Relaxed structures from a DFT study of a free-standing (011) film of 8 cation layers cut from polar orthorhombic (Pca21) ZrO2; polar axis c, with 1 × (O replaced by 2 F) on each face per 38 Å² cell, faces named by its polarization as cut

They can include metastable forms, forms that only their symmetry keeps from distorting, and reference structures, such as a clean host or a free molecule. Many lattices were held, and may come from another functional. Learned potentials proposed many of the starting structures, and made any amorphous part.

A film (4 F, 30 O and 16 Zr atoms), relaxed in r2SCAN+rVV10:
50
Lattice="5.2732 0 0 0 7.1749 0 0 0 30.4" pbc="T T F"
F 5.225 6.756 7.012
Zr 0.216 0.111 8.833
O 1.453 1.777 8.778
O 4.177 1.759 8.763
F 3.677 4.578 9.067
O 1.008 5.271 9.128
Zr 0.236 3.363 9.255
Zr 2.904 1.663 10.393
O 4.082 6.911 10.373
O 1.458 0.083 10.667
Zr 2.484 5.424 10.675
O 1.76 3.402 10.814
O 4.503 2.984 10.93
O 3.826 5.171 12.329
O 3.382 1.162 12.425
O 1.202 5.394 12.412
Zr 5.12 7.088 12.368
Zr 0.202 3.556 12.658
O 0.797 1.591 12.875
O 1.69 3.533 14.179
Zr 2.834 5.246 14.188
Zr 2.526 1.606 14.282
O 4.245 3.373 14.252
O 4.43 6.78 14.287
O 1.781 6.886 14.59
O 0.927 1.664 15.863
O 3.57 1.642 16.1
O 3.61 5.086 16.125
Zr 0.119 6.971 16.139
Zr 5.084 3.301 16.193
O 0.885 5.025 16.293
O 1.84 6.94 17.555
Zr 2.435 4.978 17.755
O 4.516 0.141 17.996
Zr 2.799 1.442 18.026
O 1.462 3.138 18.013
O 4.108 3.325 18.044
O 3.424 5.484 19.491
O 0.88 5.118 19.608
O 1.161 1.268 19.742
Zr 0.147 3.101 19.733
O 3.812 1.611 20.016
Zr 5.005 6.851 20.02
Zr 2.401 5.148 21.162
O 1.619 3.245 21.288
F 4.228 3.919 21.363
Zr 2.415 1.238 21.568
O 1.185 6.743 21.633
O 3.73 6.763 21.639
F 2.697 1.762 23.388

A film (4 F, 30 O and 16 Zr atoms), relaxed in r2SCAN+rVV10:
50
Lattice="5.2732 0 0 0 7.1749 0 0 0 30.3" pbc="T T F"
F 0.732 7.085 6.985
F 4.574 1.927 8.627
O 2.194 5.016 8.682
O 4.962 5.05 8.805
Zr 1.035 6.733 8.844
O 1.892 1.55 8.885
Zr 1.001 3.369 9.108
Zr 3.597 5.12 10.27
Zr 3.427 1.515 10.357
O 2.465 6.852 10.472
O 5.006 7.084 10.472
O 2.424 3.373 10.611
O 4.993 3.277 10.672
O 4.096 5.198 12.338
O 4.043 1.502 12.376
O 1.377 1.559 12.447
O 1.363 5.161 12.473
Zr 0.372 3.364 12.646
Zr 0.33 6.958 12.581
Zr 2.862 1.547 14.046
Zr 2.887 5.171 14.002
O 1.856 3.363 14.207
O 1.828 6.943 14.186
O 4.411 3.355 14.256
O 4.421 6.942 14.269
O 3.54 1.555 16.049
O 3.525 5.157 16.033
O 0.858 1.567 16.105
O 0.808 5.149 16.114
Zr 5.082 3.341 16.266
Zr 5.068 6.961 16.294
Zr 2.345 1.574 17.73
Zr 2.307 5.154 17.652
O 1.318 6.956 17.825
O 1.293 3.347 17.866
O 3.898 3.306 17.928
O 3.86 6.983 17.965
O 2.957 5.073 19.631
O 0.255 5.167 19.695
O 0.217 1.469 19.826
O 2.95 1.702 19.832
Zr 4.53 3.309 19.946
Zr 4.357 6.913 20.031
Zr 1.681 5.163 21.196
O 0.792 3.341 21.416
Zr 1.647 1.35 21.46
O 2.993 6.843 21.498
O 0.488 6.811 21.621
F 3.385 3.724 21.674
F 1.964 1.708 23.315

A film (4 F, 30 O and 16 Zr atoms), relaxed in r2SCAN+rVV10:
50
Lattice="5.2732 0 0 0 7.1749 0 0 0 30.5" pbc="T T F"
F 1.288 6.768 6.982
F 2.726 4.706 8.499
O 2.408 1.635 8.769
O 5.173 1.618 8.805
O 0.165 5.102 8.937
Zr 1.134 7.095 8.856
Zr 1.237 3.289 9.164
O 2.675 6.765 10.219
Zr 3.776 1.504 10.303
Zr 3.913 5.113 10.304
O 2.631 3.384 10.63
O 5.176 3.266 10.724
O 5.17 6.976 10.662
O 4.156 1.492 12.439
O 4.175 5.151 12.395
O 1.459 1.513 12.529
O 1.437 5.126 12.567
Zr 0.394 6.915 12.734
Zr 0.44 3.315 12.756
Zr 2.936 1.514 14.076
Zr 2.943 5.126 14.062
O 1.913 3.317 14.28
O 1.891 6.91 14.283
O 4.454 3.337 14.355
O 4.445 6.891 14.376
O 3.501 1.519 16.131
O 3.472 5.123 16.138
O 0.776 1.532 16.211
O 0.745 5.108 16.227
Zr 4.994 3.31 16.424
Zr 4.999 6.918 16.438
Zr 2.224 5.104 17.744
Zr 2.268 1.537 17.767
O 1.231 6.921 17.932
O 1.198 3.305 17.974
O 3.774 3.293 18.063
O 3.764 6.941 18.103
O 2.764 1.597 19.837
O 2.759 5.062 19.778
O 0.03 5.179 19.869
Zr 4.157 3.3 20.197
Zr 4.02 6.908 20.196
O 5.258 1.386 20.28
Zr 1.423 5.085 21.336
Zr 1.524 1.716 21.644
O 2.492 6.899 21.562
O 0.25 3.431 21.733
O 2.758 3.412 21.694
F 5.204 6.501 22
F 1.372 1.389 23.518

A film (4 F, 30 O and 16 Zr atoms), relaxed in r2SCAN+rVV10:
50
Lattice="5.2732 0 0 0 7.1749 0 0 0 30.4" pbc="T T F"
F 0.89 3.474 6.978
F 4.745 5.489 8.609
O 2.354 1.408 8.671
O 5.124 1.441 8.794
Zr 1.194 3.125 8.837
O 2.057 5.117 8.867
Zr 1.163 6.936 9.102
Zr 3.756 1.511 10.254
Zr 3.591 5.083 10.33
O 2.63 3.246 10.454
O 5.165 3.472 10.469
O 2.591 6.936 10.593
O 5.153 6.842 10.663
O 4.222 1.579 12.334
O 1.501 5.121 12.439
O 4.181 5.079 12.363
O 1.481 1.549 12.461
Zr 0.448 3.345 12.591
Zr 0.479 6.923 12.661
Zr 2.991 1.557 13.981
Zr 2.979 5.115 14.013
O 1.935 3.336 14.179
O 1.973 6.923 14.185
O 4.51 3.334 14.266
O 4.52 6.917 14.275
O 3.579 1.532 16.029
O 0.862 1.542 16.117
O 0.843 5.124 16.116
O 3.568 5.137 16.058
Zr 5.087 3.32 16.314
Zr 5.085 6.933 16.335
Zr 2.36 1.549 17.673
Zr 2.309 5.119 17.655
O 1.32 6.933 17.833
O 1.294 3.32 17.871
O 3.874 3.299 17.964
O 3.857 6.961 18.007
O 2.862 1.609 19.741
O 2.86 5.076 19.682
O 0.133 5.192 19.767
Zr 4.256 3.311 20.096
Zr 4.118 6.922 20.097
O 0.085 1.398 20.184
Zr 1.521 5.098 21.238
Zr 1.622 1.73 21.549
O 2.59 6.913 21.465
O 0.349 3.445 21.634
O 2.857 3.425 21.596
F 0.026 6.509 21.901
F 1.448 1.399 23.422
